Relaxed crystal structures

TlZn3O4 (I-42m), relaxed in r2SCAN:
{"group": "I-42m", "cell": {"a": 4.799, "c": 9.351}, "sites": [["Zn", "2a", 0, 0, 0], ["Zn", "4d", 0, 0.5, 0.25], ["Tl", "2b", 0, 0, 0.5], ["O", "8i", 0.2803, 0.2803, 0.3607]]}

TlCdZn2O4 (I-42m), relaxed in r2SCAN:
{"group": "I-42m", "cell": {"a": 4.837, "c": 9.938}, "sites": [["Cd", "2a", 0, 0, 0], ["Zn", "4d", 0, 0.5, 0.25], ["Tl", "2b", 0, 0, 0.5], ["O", "8i", 0.2584, 0.2584, 0.3537]]}

LiZn2SnO4 (I-42m), relaxed in r2SCAN:
{"group": "I-42m", "cell": {"a": 4.646, "c": 9.36}, "sites": [["Li", "2a", 0, 0, 0], ["Zn", "4d", 0, 0.5, 0.25], ["Sn", "2b", 0, 0, 0.5], ["O", "8i", 0.2546, 0.2546, 0.3722]]}

AgPbZn2O4 (I-42m), relaxed in r2SCAN:
{"group": "I-42m", "cell": {"a": 4.761, "c": 10.283}, "sites": [["Ag", "2a", 0, 0, 0], ["Zn", "4d", 0, 0.5, 0.25], ["Pb", "2b", 0, 0, 0.5], ["O", "8i", 0.2414, 0.2414, 0.3512]]}

LiZn2GeO4 (I-42m), relaxed in r2SCAN:
{"group": "I-42m", "cell": {"a": 4.589, "c": 9.008}, "sites": [["Li", "2a", 0, 0, 0], ["Zn", "4d", 0, 0.5, 0.25], ["Ge", "2b", 0, 0, 0.5], ["O", "8i", 0.2313, 0.2313, 0.383]]}

Zn2GeAs5 (I-42m), relaxed in r2SCAN:
{"group": "I-42m", "cell": {"a": 5.776, "c": 11.127}, "sites": [["As", "2a", 0, 0, 0], ["Zn", "4d", 0, 0.5, 0.25], ["Ge", "2b", 0, 0, 0.5], ["As", "8i", 0.2439, 0.2439, 0.3697]]}

Zn2GaAs5 (I-42m), no spin, relaxed in r2SCAN:
{"group": "I-42m", "cell": {"a": 5.665, "c": 11.289}, "sites": [["As", "2a", 0, 0, 0], ["Zn", "4d", 0, 0.5, 0.25], ["Ga", "2b", 0, 0, 0.5], ["As", "8i", 0.2524, 0.2524, 0.3706]]}

Zn2SiAs5 (I-42m), relaxed in r2SCAN:
{"group": "I-42m", "cell": {"a": 5.692, "c": 11.165}, "sites": [["As", "2a", 0, 0, 0], ["Zn", "4d", 0, 0.5, 0.25], ["Si", "2b", 0, 0, 0.5], ["As", "8i", 0.2355, 0.2355, 0.3719]]}

MgZn2InO4 (I-42m), relaxed in r2SCAN:
{"group": "I-42m", "cell": {"a": 4.755, "c": 9.268}, "sites": [["Mg", "2a", 0, 0, 0], ["Zn", "4d", 0, 0.5, 0.25], ["In", "2b", 0, 0, 0.5], ["O", "8i", 0.2652, 0.2652, 0.3704]]}

TlCuZn2O4 (I-42m), relaxed in r2SCAN:
{"group": "I-42m", "cell": {"a": 4.674, "c": 9.711}, "sites": [["Cu", "2a", 0, 0, 0], ["Zn", "4d", 0, 0.5, 0.25], ["Tl", "2b", 0, 0, 0.5], ["O", "8i", 0.265, 0.265, 0.3628]]}

TlAgZn2O4 (I-42m), relaxed in r2SCAN:
{"group": "I-42m", "cell": {"a": 4.724, "c": 10.207}, "sites": [["Ag", "2a", 0, 0, 0], ["Zn", "4d", 0, 0.5, 0.25], ["Tl", "2b", 0, 0, 0.5], ["O", "8i", 0.2349, 0.2349, 0.3528]]}

CdZn2InO4 (I-42m), relaxed in r2SCAN:
{"group": "I-42m", "cell": {"a": 4.832, "c": 9.637}, "sites": [["Cd", "2a", 0, 0, 0], ["Zn", "4d", 0, 0.5, 0.25], ["In", "2b", 0, 0, 0.5], ["O", "8i", 0.239, 0.239, 0.3606]]}
